Relaxed surfaces of La2CSe (R-3m)

Miller indices refer to the conventional cell with roughly a = 4.0 Å, c = 20.5 Å. A slab's termination, or an adsorbate's site, needn't be the most stable one. Unless it was free, the lattice is the bulk crystal's, which may come from another functional.

A (10-14) slab (5 C, 10 La and 5 Se atoms), relaxed in r2SCAN with the first 4 atoms held:
20
Lattice="4.0431 0 0 0 8.4404 0 0 0 27.6389" pbc="T T F"
La 0 0.076 13.654
C 2.022 1.937 13.819
Se 2.022 6.157 13.819
La 0 3.798 13.985
Se 2.022 2.241 7.846
La 0 4.692 7.948
La 0 8.307 8.22
C 2.022 6.371 8.321
C 0 0.058 10.797
La 2.022 6.549 10.77
Se 0 4.198 10.894
La 2.022 1.841 11
La 2.022 2.033 16.639
Se 0 8.115 16.745
C 0 3.816 16.841
La 2.022 5.765 16.869
C 2.022 5.942 19.318
La 0 4.007 19.419
La 0 7.622 19.691
Se 2.022 1.633 19.793
